Relaxed point defects in CuHg2BS4 (I-4)

Each is one defect in a periodic cell, named by the atoms that it adds and removes. Nearby atoms may have rearranged, and its site needn't be the most stable one. Unless it was free, the lattice is the bulk crystal's, which may come from another functional.

One S vacancy (B6Cu6Hg12S23, charge +2), loosely relaxed in r2SCAN:
47
Lattice="2.7475 -8.2426 -5.0941 2.7475 8.2426 -5.0941 8.2426 -2.7475 5.0941" pbc="T T T"
S 7.024 -0.992 -8.781
Hg 5.549 -2.693 -7.462
S 9.201 -1.173 -6.464
S 7.266 1.269 -6.526
S 3.712 -1.224 -6.424
S 3.673 4.281 -6.438
Hg 5.519 0.086 -5.189
Hg 5.453 -5.512 -5.083
Cu 2.741 -2.799 -5.055
Cu 8.281 -2.727 -5.091
Cu 2.755 2.679 -5.083
S 6.697 -1.744 -3.754
S 6.679 3.761 -3.754
S 6.708 -7.255 -3.703
S 9.793 -3.751 -3.717
S 4.317 -3.714 -3.704
S 12.204 -1.776 -3.678
S 4.293 1.741 -3.66
S 9.713 1.75 -3.708
Hg 8.459 -0.232 -2.857
B 5.22 3.1 -2.884
Hg 8.221 -5.482 -2.589
Hg 2.702 -5.43 -2.571
B 5.485 -8.215 -2.539
B 11.009 -2.763 -2.518
B 5.525 -2.725 -2.545
Hg 2.597 -0.022 -2.478
B 10.946 2.721 -2.521
S 4.557 -1.416 -1.482
S 9.935 3.989 -1.462
S 10.019 -7.009 -1.419
S 6.467 -3.937 -1.392
S 10.043 -1.582 -1.357
S 4.595 3.889 -1.353
S 0.933 1.524 -1.331
Hg 2.733 -2.599 -0.154
Hg 8.305 -8.238 -0.041
Cu 5.488 -5.478 -0.027
Hg 8.288 -2.843 -0.03
Cu 10.931 5.425 0.024
Cu 5.299 -0.413 0.334
Hg 8.603 2.855 0.295
S 7.142 -1.005 1.344
S 9.43 -4.593 1.404
S 9.555 0.922 1.469
Hg 5.425 -2.645 2.481
B 8.251 0.005 2.578

One Hg vacancy (B6Cu6Hg11S24, charge -2), loosely relaxed in r2SCAN:
47
Lattice="2.7475 -8.2426 -5.0941 2.7475 8.2426 -5.0941 8.2426 -2.7475 5.0941" pbc="T T T"
Cu 5.489 -0.02 -10.082
Hg 5.555 -2.715 -7.639
S 7.272 1.288 -6.682
S 3.694 4.213 -6.63
S 3.695 -1.263 -6.453
S 9.278 -1.167 -6.429
Hg 5.527 0.182 -5.372
Cu 8.228 -2.744 -5.105
Cu 2.764 -2.78 -4.998
Hg 5.318 -5.419 -4.901
Hg 11.182 -0.077 -4.874
S 6.665 -1.708 -3.78
S 9.771 1.803 -3.768
S 6.731 -7.275 -3.732
S 9.75 -3.76 -3.696
S 4.282 1.76 -3.736
S 6.699 3.719 -3.734
S 4.379 7.196 -3.742
S 4.214 -3.725 -3.545
S 12.289 -1.793 -3.527
Hg 8.264 -0.013 -2.717
Hg 8.212 -5.523 -2.564
B 11.002 -2.78 -2.551
B 5.496 -2.701 -2.588
Hg 2.773 0.013 -2.552
B 5.49 2.753 -2.559
B 5.533 -8.246 -2.524
B 10.966 2.75 -2.517
Hg 8.186 5.496 -2.47
S 10.012 -7.028 -1.362
S 6.48 -3.916 -1.406
S 4.545 -1.508 -1.378
S 10.008 -1.545 -1.406
S 0.976 1.525 -1.362
S 6.488 1.527 -1.429
S 4.49 3.91 -1.366
S 9.995 3.99 -1.378
Hg 2.697 -2.908 -0.221
Cu 5.457 -5.533 -0.083
Hg 8.24 -2.722 -0.021
Cu 5.533 0.009 0.009
Cu 10.994 0.035 -0.031
Hg 8.241 2.713 0.005
S 9.427 -4.483 1.408
S 7.044 -0.973 1.413
S 9.473 0.985 1.418
B 8.25 0.009 2.582

One B vacancy (B5Cu6Hg12S24, charge -3), loosely relaxed in r2SCAN:
47
Lattice="2.7475 -8.2426 -5.0941 2.7475 8.2426 -5.0941 8.2426 -2.7475 5.0941" pbc="T T T"
Cu 5.488 -0.021 -10.152
S 7.047 -0.96 -8.798
Hg 5.495 2.755 -7.558
Hg 5.491 -2.595 -7.24
S 3.636 -1.153 -6.471
S 9.231 -1.203 -6.525
S 7.285 1.225 -6.493
S 3.714 4.254 -6.445
Hg 5.602 -5.458 -5.229
Cu 2.742 -2.779 -5.068
Cu 8.189 -2.715 -5.123
Hg 10.92 0.001 -5.109
Hg 5.497 0.129 -4.957
Hg 5.557 5.465 -5.012
S 9.802 -3.706 -3.82
S 6.794 3.743 -3.761
S 6.734 -7.273 -3.741
S 4.277 -3.749 -3.696
S 12.191 -1.756 -3.712
S 6.697 -1.739 -3.708
S 4.163 1.729 -3.726
S 9.767 1.75 -3.686
Hg 2.709 0.025 -2.822
Hg 8.316 -5.503 -2.741
B 5.514 -8.226 -2.561
B 5.482 -2.715 -2.559
B 10.946 -2.737 -2.61
B 10.973 2.709 -2.507
Hg 8.1 0.037 -2.317
S 6.528 -3.974 -1.5
S 9.954 -1.515 -1.479
S 9.998 -7.037 -1.383
S 4.509 -1.525 -1.42
S 10.042 3.921 -1.355
S 4.441 4.109 -1.429
S 0.97 1.521 -1.318
S 6.482 1.508 -1.281
Hg 8.24 -2.788 -0.068
Cu 5.547 -5.428 -0.033
Cu 5.587 -0.076 0.02
Cu 10.918 -0.057 0.016
Hg 8.302 2.585 -0.034
S 9.429 -4.552 1.406
S 7.086 -1.044 1.449
S 9.503 0.967 1.513
Hg 5.535 -2.843 2.245
B 8.285 -0.015 2.612

One B vacancy (B5Cu6Hg12S24, charge -2, atomic moments summing to 0.8 μB), loosely relaxed in r2SCAN:
47
Lattice="2.7475 -8.2426 -5.0941 2.7475 8.2426 -5.0941 8.2426 -2.7475 5.0941" pbc="T T T"
Cu 5.5 -0.023 -10.157
S 7.049 -0.97 -8.806
Hg 5.495 2.767 -7.566
Hg 5.507 -2.601 -7.283
S 7.215 -4.127 -6.481
S 3.655 -1.164 -6.467
S 9.233 -1.211 -6.532
S 7.283 1.233 -6.484
S 3.714 4.264 -6.438
Hg 5.593 -5.454 -5.231
Cu 2.743 -2.775 -5.062
Cu 8.198 -2.698 -5.09
Hg 10.943 -0.027 -5.129
Hg 5.48 0.153 -4.99
Hg 5.566 5.456 -5.005
S 9.809 -3.707 -3.803
S 6.716 -7.273 -3.726
S 4.28 -3.752 -3.703
S 12.206 -1.756 -3.703
S 6.687 -1.73 -3.721
S 4.141 1.732 -3.697
S 9.772 1.745 -3.701
S 6.798 3.742 -3.73
Hg 2.693 -0.001 -2.815
Hg 8.305 -5.505 -2.717
B 5.5 -8.229 -2.552
B 5.484 -2.717 -2.569
B 10.967 -2.741 -2.603
B 10.962 2.716 -2.509
Hg 8.146 0.046 -2.385
S 6.522 -3.969 -1.494
S 9.968 -1.525 -1.467
S 10.001 -7.027 -1.388
S 4.494 -1.538 -1.421
S 10.028 3.929 -1.354
S 6.466 1.444 -1.27
S 0.973 1.526 -1.331
Hg 8.241 -2.792 -0.079
Hg 8.268 2.606 -0.059
Cu 5.546 -5.409 -0.013
Cu 10.919 -0.052 0.027
Cu 5.548 -0.105 0.054
S 9.415 -4.559 1.4
S 7.097 -1.03 1.436
S 9.5 0.986 1.491
Hg 5.551 -2.833 2.244
B 8.287 0.002 2.602

One interstitial S atom (B6Cu6Hg12S25, charge -2), loosely relaxed in r2SCAN:
49
Lattice="2.7475 -8.2426 -5.0941 2.7475 8.2426 -5.0941 8.2426 -2.7475 5.0941" pbc="T T T"
S 6.98 -0.951 -8.787
B 8.105 0.041 -7.559
Hg 5.64 -2.597 -7.459
S 3.752 -1.104 -6.52
S 3.793 4.231 -6.49
S 9.04 -1.181 -6.449
S 7.133 1.258 -6.433
Cu 8.329 2.643 -5.108
Cu 2.787 2.708 -5.123
Cu 8.148 -2.667 -4.956
Hg 5.475 0.002 -4.956
Hg 5.512 5.474 -4.964
Hg 5.511 -5.288 -4.838
S 9.995 -3.504 -3.936
S 12.334 -1.627 -3.824
S 4.172 -3.56 -3.688
S 9.809 1.655 -3.731
S 6.53 3.523 -3.653
S 6.503 -7.203 -3.617
S 4.18 1.699 -3.593
S 6.623 -1.755 -3.493
B 11.135 -2.615 -2.695
Hg 2.285 -0.002 -2.745
Hg 2.776 -5.437 -2.621
Hg 8.341 4.86 -2.584
Hg 8.198 0.106 -2.542
B 11.006 2.654 -2.541
B 5.218 -2.596 -2.373
B 5.377 2.659 -2.402
Hg 7.995 -5.479 -2.348
S 10.211 -7.034 -1.527
S 10.088 -1.503 -1.499
S 4.063 -1.327 -1.53
S 10.093 3.747 -1.253
S 6.358 1.448 -1.22
S 1.162 1.629 -1.246
S 4.521 3.946 -1.25
S 5.85 -3.516 -0.866
Hg 8.382 -3.237 -0.931
Hg 8.33 -8.311 -0.424
Cu 10.918 -5.424 -0.087
Cu 5.012 0.01 -0.059
Hg 8.09 2.575 0.33
S 7.908 -0.918 1.118
S 9.271 -4.59 1.258
S 9.795 1.13 1.485
S 5.991 -1.115 1.682
B 8.624 0.073 2.601
Cu 8.271 -2.762 5.003

One interstitial Cu atom (B6Cu7Hg12S24, charge +1), loosely relaxed in r2SCAN:
49
Lattice="2.7475 -8.2426 -5.0941 2.7475 8.2426 -5.0941 8.2426 -2.7475 5.0941" pbc="T T T"
S 6.982 -1.086 -8.814
Hg 5.529 -2.84 -7.709
B 8.192 -0.109 -7.668
S 7.267 1.172 -6.553
S 9.19 -1.309 -6.523
S 3.774 -1.177 -6.547
S 3.749 4.286 -6.51
Hg 5.451 -5.501 -5.22
Cu 8.21 -2.794 -5.062
Cu 2.814 -2.749 -5.138
Hg 5.544 -0.008 -5.101
Hg 10.861 -0.042 -5.127
Cu 8.243 2.661 -5.123
Cu 2.801 2.767 -5.086
Cu 2.764 8.203 -5.097
S 6.635 -7.439 -3.808
S 12.281 -1.699 -3.76
S 4.34 -3.726 -3.725
S 9.857 -3.645 -3.722
S 6.728 -1.772 -3.691
S 4.312 1.753 -3.73
S 9.8 1.768 -3.729
S 6.721 3.69 -3.718
Hg 2.767 -5.447 -2.623
B 11.08 -2.644 -2.598
Hg 2.783 -0.027 -2.646
Hg 8.245 0.021 -2.566
B 5.482 -2.696 -2.538
B 5.513 2.724 -2.549
Hg 7.409 -5.605 -2.447
Cu 9.957 -5.348 -2.417
S 4.494 -1.495 -1.419
S 10.089 -1.457 -1.442
S 1.029 1.415 -1.44
S 6.479 1.51 -1.387
S 4.552 3.918 -1.375
S 10.032 3.949 -1.417
S 10.091 -7.186 -1.329
S 6.394 -3.782 -1.219
Hg 8.264 2.726 -0.071
Hg 2.782 -2.788 -0.036
Hg 8.448 -2.711 -0.03
Cu 5.56 -0.055 0.001
S 9.491 -4.555 1.341
S 7.081 -1.039 1.364
S 9.471 0.925 1.38
B 8.274 -5.496 2.531
Hg 5.524 -2.787 2.468
B 8.3 -0.094 2.549

One interstitial Hg atom (B6Cu6Hg13S24, charge +2), loosely relaxed in r2SCAN:
49
Lattice="2.7475 -8.2426 -5.0941 2.7475 8.2426 -5.0941 8.2426 -2.7475 5.0941" pbc="T T T"
Hg 5.508 -2.864 -7.715
B 8.167 -0.146 -7.651
S 9.19 -1.319 -6.52
S 3.83 -1.15 -6.529
S 7.223 1.131 -6.524
S 3.759 4.298 -6.52
Hg 5.448 -5.489 -5.304
Cu 2.907 -2.744 -5.14
Hg 10.798 -0.107 -5.065
Cu 2.766 2.801 -5.111
Cu 8.211 -2.771 -5.046
Hg 5.513 0.005 -4.994
Cu 8.152 2.59 -5.028
S 9.979 -3.565 -3.866
S 6.616 -7.462 -3.784
S 12.335 -1.671 -3.757
S 4.387 -3.717 -3.685
S 6.749 -1.763 -3.657
S 4.286 1.81 -3.725
S 9.819 1.778 -3.737
S 6.713 3.702 -3.681
S 4.238 7.125 -3.715
Hg 2.815 -0.038 -2.703
Hg 2.787 -5.411 -2.604
B 11.15 -2.635 -2.601
Hg 8.26 0.015 -2.582
Hg 9.71 -5.467 -2.534
B 5.486 -2.635 -2.489
B 5.494 2.741 -2.525
Hg 6.886 -5.602 -2.369
S 10.112 -1.462 -1.472
S 1.086 1.361 -1.461
S 10.117 4.008 -1.471
S 4.483 -1.428 -1.399
S 6.452 1.5 -1.376
S 4.553 3.94 -1.349
S 10.179 -7.342 -1.203
S 6.356 -3.684 -1.116
Hg 8.386 2.671 -0.382
Hg 2.793 -2.784 -0.051
Hg 8.523 -2.706 -0.037
Cu 0.059 -0.03 0.02
Cu 5.572 -0.032 0.066
S 9.538 -4.577 1.297
S 7.114 -1.055 1.361
S 9.452 0.942 1.382
Hg 5.518 -2.745 2.416
B 8.322 -5.485 2.501
B 8.345 -0.148 2.549

One interstitial B atom (B7Cu6Hg12S24, charge +3), loosely relaxed in r2SCAN:
49
Lattice="2.7475 -8.2426 -5.0941 2.7475 8.2426 -5.0941 8.2426 -2.7475 5.0941" pbc="T T T"
B 8.202 -0.042 -7.678
Hg 5.384 2.777 -7.583
S 3.788 -1.359 -6.555
S 9.196 -1.264 -6.534
S 7.212 1.175 -6.55
S 3.736 4.453 -6.452
Cu 3.258 2.555 -5.505
Cu 7.925 -2.731 -5.432
Cu 2.759 -8.208 -5.102
Cu 8.203 2.669 -5.15
Hg 5.355 -5.543 -5.017
Cu 2.787 -2.734 -4.947
Hg 5.777 -0.067 -4.899
Hg 10.704 -0.176 -4.781
S 6.669 -7.352 -3.756
S 4.307 1.677 -3.793
S 4.305 7.255 -3.821
S 6.85 -1.923 -3.671
S 12.199 -1.841 -3.722
S 9.764 1.825 -3.708
S 6.701 3.7 -3.739
S 4.293 -3.752 -3.643
S 9.923 -4.155 -3.393
Hg 3.277 5.313 -2.768
Hg 2.652 0.1 -2.615
B 5.525 2.665 -2.625
B 11.038 -2.811 -2.517
B 5.497 -2.728 -2.528
Hg 8.295 -0.034 -2.453
B 10.962 -5.463 -2.406
Hg 7.58 -5.64 -2.24
S 4.536 -1.406 -1.515
S 10.061 4.101 -1.493
S 9.913 -6.816 -1.42
S 10.076 -1.563 -1.408
S 6.49 1.454 -1.447
S 0.911 1.625 -1.393
S 4.518 3.69 -1.356
S 6.394 -3.788 -1.183
Hg 8.171 2.965 -0.523
Hg 2.961 -2.702 -0.102
Cu 5.494 0.002 -0.001
Hg 8.328 -2.632 0.063
S 9.469 -4.456 1.366
S 7.066 -0.854 1.362
S 9.225 1.485 1.685
Hg 5.495 -2.653 2.381
B 8.256 -5.427 2.503
B 8.174 0.098 2.621

S in place of one Cu atom (B6Cu5Hg12S25, charge +1), loosely relaxed in r2SCAN:
48
Lattice="2.7475 -8.2426 -5.0941 2.7475 8.2426 -5.0941 8.2426 -2.7475 5.0941" pbc="T T T"
S 5.61 0.301 -9.391
S 6.912 -0.948 -8.394
Hg 5.229 -3.133 -7.451
B 8.302 0.094 -7.483
S 9.259 -1.265 -6.482
S 3.727 4.256 -6.506
S 3.728 -1.301 -6.429
S 7.327 1.231 -6.284
Hg 5.342 -5.706 -5.213
Cu 8.239 -2.763 -5.065
Hg 5.432 -0.015 -5.049
S 9.834 -3.76 -3.751
S 4.374 -3.742 -3.779
S 9.799 1.661 -3.781
S 4.268 1.822 -3.763
S 6.667 -7.251 -3.676
S 6.723 -1.755 -3.7
S 6.636 3.849 -3.716
S 12.247 -1.648 -3.224
Hg 8.237 -5.452 -2.676
Hg 2.738 -0.071 -2.709
B 5.513 -2.738 -2.558
Hg 8.208 0.023 -2.618
B 5.457 2.8 -2.577
B 10.948 -2.868 -2.462
Hg 3.098 -5.203 -2.176
S 0.978 1.507 -1.719
S 10.044 -7.071 -1.535
S 10.158 3.94 -1.544
S 6.47 -3.963 -1.419
S 9.971 -1.61 -1.401
S 4.475 -1.513 -1.43
S 6.442 1.604 -1.434
S 4.47 3.954 -1.352
Hg 8.307 2.897 -0.272
Hg 8.34 -8.251 -0.163
Cu 10.957 -0.039 -0.078
Cu 5.437 0.067 -0.065
Cu 11.013 -5.665 -0.047
Hg 8.226 -2.812 0.018
Hg 2.614 -2.617 -0.035
Cu 5.509 -5.369 0.12
S 9.354 1.001 1.135
S 6.973 -0.966 1.225
S 9.468 -4.644 1.253
B 8.242 -0.003 2.329
B 8.255 -5.572 2.435
Hg 5.637 -2.794 2.446

S in place of one Hg atom (B6Cu6Hg11S25, charge +2), loosely relaxed in r2SCAN:
48
Lattice="2.7475 -8.2426 -5.0941 2.7475 8.2426 -5.0941 8.2426 -2.7475 5.0941" pbc="T T T"
S 7.049 -0.907 -8.757
Hg 5.67 -2.765 -7.853
Hg 5.536 2.714 -7.565
S 3.537 -1.2 -6.469
S 9.233 -1.187 -6.414
S 7.326 1.267 -6.437
S 3.75 4.269 -6.433
S 4.919 -0.077 -5.419
Cu 2.751 -8.201 -5.086
Cu 8.191 -2.696 -5.025
Cu 8.243 2.725 -5.02
Hg 5.473 -5.544 -4.949
S 4.108 1.297 -4.234
S 9.786 -3.774 -3.775
S 6.773 -7.289 -3.665
S 4.286 -3.707 -3.703
S 6.696 -1.803 -3.671
S 12.191 -1.772 -3.675
S 9.802 1.737 -3.679
S 6.772 3.813 -3.604
Hg 8.075 0.086 -2.782
Hg 8.241 -5.457 -2.603
B 10.846 -2.671 -2.607
B 5.538 -8.182 -2.46
B 5.51 -2.744 -2.524
Hg 2.68 -0.101 -2.527
B 10.983 2.726 -2.504
B 5.909 3.09 -2.159
S 9.783 -1.517 -1.547
S 10.064 -7.028 -1.438
S 6.431 -4 -1.376
S 4.531 -1.502 -1.386
S 1.053 1.525 -1.383
S 10.034 3.983 -1.393
S 6.511 1.579 -1.326
S 4.534 3.945 -1.33
Cu 10.878 -0.107 -0.192
Hg 8.323 -8.21 0.012
Cu 10.965 -5.566 0.024
Hg 8.206 -2.835 0.004
Hg 2.761 -2.689 -0.002
Cu 5.521 -0.024 0.036
Hg 8.427 2.716 0.056
S 9.429 -4.576 1.39
S 7.133 -0.951 1.354
S 9.606 0.938 1.422
Hg 5.582 -2.564 2.614
B 8.322 -0.004 2.565

S in place of one Hg atom (B6Cu6Hg11S25, charge +1, atomic moments summing to 0.8 μB), loosely relaxed in r2SCAN:
48
Lattice="2.7475 -8.2426 -5.0941 2.7475 8.2426 -5.0941 8.2426 -2.7475 5.0941" pbc="T T T"
S 7.064 -0.912 -8.746
Hg 5.611 -2.703 -7.8
Hg 5.586 2.631 -7.514
S 3.494 -1.177 -6.456
S 3.759 4.244 -6.452
S 9.263 -1.197 -6.431
S 7.406 1.248 -6.397
S 4.85 0.034 -5.472
Cu 2.759 -8.235 -5.078
Cu 8.182 -2.693 -5.059
Cu 2.73 -2.824 -5.043
Cu 8.284 2.761 -4.969
Hg 5.454 -5.541 -4.949
S 4.043 1.337 -4.182
S 9.763 -3.768 -3.792
S 6.783 -7.297 -3.698
S 4.279 -3.727 -3.671
S 6.646 -1.798 -3.73
S 12.188 -1.784 -3.687
S 9.805 1.721 -3.662
S 6.764 3.815 -3.602
Hg 8.018 0.064 -2.872
Hg 8.21 -5.457 -2.599
B 10.842 -2.683 -2.623
B 5.572 -8.172 -2.459
B 5.532 -2.75 -2.522
Hg 2.715 -0.122 -2.527
B 11.001 2.715 -2.503
B 5.896 3.088 -2.162
S 9.78 -1.495 -1.59
S 10.055 -7.021 -1.434
S 6.457 -3.982 -1.36
S 4.559 -1.522 -1.36
S 1.042 1.516 -1.376
S 10.035 3.958 -1.385
S 6.518 1.58 -1.34
S 4.515 3.944 -1.348
Cu 10.839 -0.088 -0.195
Hg 8.341 -8.208 0.017
Hg 8.272 -2.807 -0.028
Hg 2.736 -2.701 -0.01
Cu 5.551 -0.026 0.034
Hg 8.41 2.702 0.065
S 9.427 -4.573 1.396
S 7.155 -0.954 1.353
S 9.604 0.952 1.447
Hg 5.611 -2.581 2.601
B 8.321 -0.002 2.579

S in place of one B atom (B5Cu6Hg12S25, charge +3), relaxed in r2SCAN:
48
Lattice="2.7475 -8.2426 -5.0941 2.7475 8.2426 -5.0941 8.2426 -2.7475 5.0941" pbc="T T T"
Cu 5.497 -0.004 -10.178
S 7.044 -1 -8.809
Hg 5.393 -2.608 -7.784
Hg 5.433 2.753 -7.682
B 8.263 -0.025 -7.631
S 9.227 -1.237 -6.47
S 7.284 1.214 -6.527
S 3.687 4.303 -6.492
S 3.68 -1.229 -6.429
S 7.187 -4.21 -6.316
Hg 5.561 -0.063 -5.268
Cu 8.225 -2.737 -5.015
Hg 5.291 -5.6 -4.885
S 6.869 3.809 -3.863
S 4.171 1.668 -3.822
S 6.72 -7.285 -3.694
S 4.248 -3.696 -3.673
S 9.768 -3.732 -3.662
S 12.211 -1.799 -3.684
S 6.686 -1.742 -3.7
S 9.757 1.74 -3.729
Hg 8.393 -0.13 -2.739
Hg 8.268 -5.537 -2.553
B 10.947 2.747 -2.559
B 11.005 -2.751 -2.5
B 5.48 -2.727 -2.532
Hg 2.605 -0.126 -2.484
S 5.5 2.794 -2.482
S 10.037 -7.036 -1.384
S 6.48 -3.939 -1.416
S 10.014 -1.567 -1.357
S 4.526 -1.481 -1.41
S 0.984 1.527 -1.405
S 9.989 3.988 -1.416
S 6.562 1.467 -1.285
Cu 5.555 -5.48 -0.087
Hg 2.691 -2.667 -0.129
Cu 11.011 -0.046 -0.051
Hg 8.302 -8.264 -0.013
Cu 10.969 -5.523 0.032
Hg 8.218 -2.777 0.003
Cu 5.531 0.001 0.029
Hg 8.374 2.833 0.125
S 9.399 -4.565 1.349
S 7.098 -0.932 1.339
S 9.525 0.981 1.41
Hg 5.595 -2.589 2.649
B 8.271 0.033 2.553

S in place of one B atom (B5Cu6Hg12S25, charge +1), loosely relaxed in r2SCAN:
48
Lattice="2.7475 -8.2426 -5.0941 2.7475 8.2426 -5.0941 8.2426 -2.7475 5.0941" pbc="T T T"
S 7.032 -1.062 -8.774
Hg 5.541 -2.733 -7.587
B 8.245 -0.063 -7.604
Hg 5.414 2.738 -7.553
S 9.251 -1.263 -6.494
S 3.693 -1.221 -6.493
S 7.299 1.199 -6.493
S 3.695 4.308 -6.472
S 7.07 -4.224 -5.886
Hg 5.446 0.115 -5.203
Hg 11.025 -0.086 -5.099
Cu 2.772 8.163 -5.092
Cu 8.267 -2.577 -4.954
Hg 5.09 -5.683 -4.78
S 7.091 3.855 -4.021
S 3.963 1.595 -3.902
S 6.672 -7.329 -3.684
S 9.809 -3.717 -3.736
S 4.22 -3.646 -3.651
S 12.252 -1.803 -3.708
S 6.652 -1.63 -3.731
S 9.78 1.724 -3.745
Hg 8.345 -5.587 -2.672
Hg 2.702 -0.174 -2.72
Hg 8.18 0.101 -2.724
B 5.509 -2.683 -2.559
B 11.009 -2.743 -2.56
B 10.959 2.734 -2.559
S 5.394 2.899 -2.104
S 6.601 -3.932 -1.597
S 9.957 -1.521 -1.516
S 10.005 3.993 -1.479
S 10.027 -7.059 -1.38
S 4.541 -1.494 -1.415
S 0.981 1.462 -1.425
S 6.488 1.564 -1.019
Cu 5.744 -5.485 -0.243
Hg 8.265 -2.768 -0.105
Cu 10.858 -0.022 -0.139
Cu 10.978 -5.496 -0.022
Hg 2.797 -2.795 0.003
Cu 5.461 -0.115 0.105
Hg 8.532 2.863 0.138
S 9.377 -4.575 1.321
S 7.159 -0.951 1.338
S 9.55 0.995 1.478
Hg 5.542 -2.64 2.303
B 8.29 0.004 2.589

S in place of one B atom (B5Cu6Hg12S25, charge +2, atomic moments summing to 0.8 μB), loosely relaxed in r2SCAN:
48
Lattice="2.7475 -8.2426 -5.0941 2.7475 8.2426 -5.0941 8.2426 -2.7475 5.0941" pbc="T T T"
S 7.047 -1.049 -8.797
Hg 5.466 -2.666 -7.697
B 8.25 -0.06 -7.609
Hg 5.396 2.752 -7.585
S 9.239 -1.265 -6.483
S 3.7 -1.214 -6.458
S 7.281 1.195 -6.515
S 3.694 4.325 -6.467
S 7.088 -4.25 -6.049
Hg 5.47 0.085 -5.176
Hg 11.041 -0.086 -5.108
Cu 2.75 8.171 -5.076
Cu 8.259 -2.661 -4.99
Hg 5.155 -5.653 -4.791
S 7.108 3.879 -4.075
S 4.031 1.628 -3.835
S 6.684 -7.317 -3.682
S 4.217 -3.657 -3.652
S 9.784 -3.73 -3.695
S 12.236 -1.807 -3.685
S 6.666 -1.682 -3.744
S 9.779 1.717 -3.735
Hg 8.278 -0.025 -2.751
Hg 8.321 -5.589 -2.635
B 5.484 -2.679 -2.558
Hg 2.635 -0.113 -2.634
B 10.954 2.745 -2.552
B 11.008 -2.75 -2.527
S 5.422 2.842 -2.214
S 6.565 -3.904 -1.54
S 9.99 3.997 -1.464
S 10.028 -7.053 -1.366
S 10.002 -1.532 -1.43
S 4.534 -1.45 -1.446
S 0.971 1.486 -1.387
S 6.485 1.511 -1.114
Cu 5.744 -5.506 -0.241
Cu 10.95 -0.021 -0.089
Cu 10.976 -5.494 -0.01
Hg 8.249 -2.753 -0.045
Hg 2.804 -2.748 -0.044
Cu 5.465 -0.092 0.096
Hg 8.464 2.848 0.115
S 9.383 -4.57 1.331
S 7.134 -0.938 1.355
S 9.534 0.986 1.463
Hg 5.528 -2.628 2.376
B 8.28 0.011 2.595

Cu in place of one S atom (B6Cu7Hg12S23, charge +1), loosely relaxed in r2SCAN:
48
Lattice="2.7475 -8.2426 -5.0941 2.7475 8.2426 -5.0941 8.2426 -2.7475 5.0941" pbc="T T T"
S 7.076 -0.968 -8.813
Hg 5.387 -2.668 -7.728
S 3.697 -1.198 -6.459
S 9.268 -1.187 -6.502
S 7.338 1.27 -6.545
S 3.746 4.263 -6.434
Hg 5.566 0.012 -5.291
Hg 5.517 -5.443 -5.076
Cu 2.748 -2.759 -5.07
Cu 8.344 -2.731 -5.061
S 9.929 -3.825 -3.848
S 6.797 -7.218 -3.726
S 4.321 -3.656 -3.69
S 12.22 -1.77 -3.716
S 6.763 -1.72 -3.748
S 9.748 1.745 -3.692
S 6.725 3.811 -3.747
S 4.318 1.75 -3.639
B 5.298 3.106 -2.826
Hg 8.346 -5.379 -2.666
B 5.564 -8.22 -2.573
Hg 2.731 -5.462 -2.603
B 10.997 -2.768 -2.598
B 5.566 -2.672 -2.563
Hg 8.21 0.019 -2.508
B 10.934 2.718 -2.489
Hg 2.491 -0.118 -2.388
Hg 8.319 5.403 -2.275
Cu 5.813 1.171 -1.985
S 10.042 -7.024 -1.391
S 6.492 -3.913 -1.414
S 10.006 -1.57 -1.429
S 4.62 -1.349 -1.444
S 4.548 4.037 -1.412
S 0.974 1.536 -1.262
S 9.887 3.729 -1.235
Hg 7.671 1.899 -0.355
Hg 2.797 -2.632 -0.086
Hg 8.273 -8.194 -0.021
Cu 5.532 -5.456 -0.009
Hg 8.265 -2.762 -0.024
Cu 10.899 -0.038 -0.018
Cu 10.902 5.351 -0.006
Cu 5.625 -0.123 0.174
S 9.395 -4.583 1.406
S 9.465 0.964 1.415
S 7.107 -1.089 1.515
B 8.297 -0.015 2.605

Cu in place of one S atom (B6Cu7Hg12S23, charge +3), loosely relaxed in r2SCAN:
48
Lattice="2.7475 -8.2426 -5.0941 2.7475 8.2426 -5.0941 8.2426 -2.7475 5.0941" pbc="T T T"
S 7.054 -0.959 -8.777
Hg 5.587 -2.658 -7.475
S 9.26 -1.137 -6.467
S 7.312 1.28 -6.534
S 3.679 4.23 -6.474
S 3.754 -1.222 -6.399
Hg 5.595 0.041 -5.242
Hg 5.685 -5.477 -5.139
Cu 8.373 -2.671 -5.066
Cu 2.838 -2.804 -5.022
S 6.796 3.909 -3.798
S 6.773 -7.267 -3.732
S 4.402 -3.76 -3.714
S 9.843 -3.725 -3.693
S 6.744 -1.771 -3.736
S 12.236 -1.771 -3.659
S 9.672 1.699 -3.679
S 4.42 1.93 -3.74
B 5.38 3.245 -2.899
Hg 8.489 -0.283 -2.804
Hg 8.29 -5.497 -2.631
Hg 2.771 -5.444 -2.622
B 5.543 -8.197 -2.546
B 5.607 -2.802 -2.537
B 11.053 -2.754 -2.489
Cu 4.445 0.238 -2.467
B 10.912 2.653 -2.531
Hg 1.831 -0.09 -2.425
S 9.945 3.971 -1.487
S 10.022 -6.941 -1.398
S 6.536 -4.03 -1.412
S 4.635 -1.572 -1.396
S 4.73 3.988 -1.367
S 10.093 -1.592 -1.304
S 0.896 1.714 -1.161
Hg 2.607 -2.579 -0.188
Hg 8.267 -2.816 -0.127
Hg 8.347 -8.227 -0.005
Cu 5.507 -5.49 -0.008
Cu 10.965 -0.031 0.037
Cu 10.934 5.397 0.017
Cu 5.391 -0.412 0.324
Hg 8.63 2.884 0.312
S 9.386 -4.703 1.33
S 7.235 -0.976 1.37
S 9.597 0.971 1.516
Hg 5.495 -2.554 2.47
B 8.267 0.089 2.615
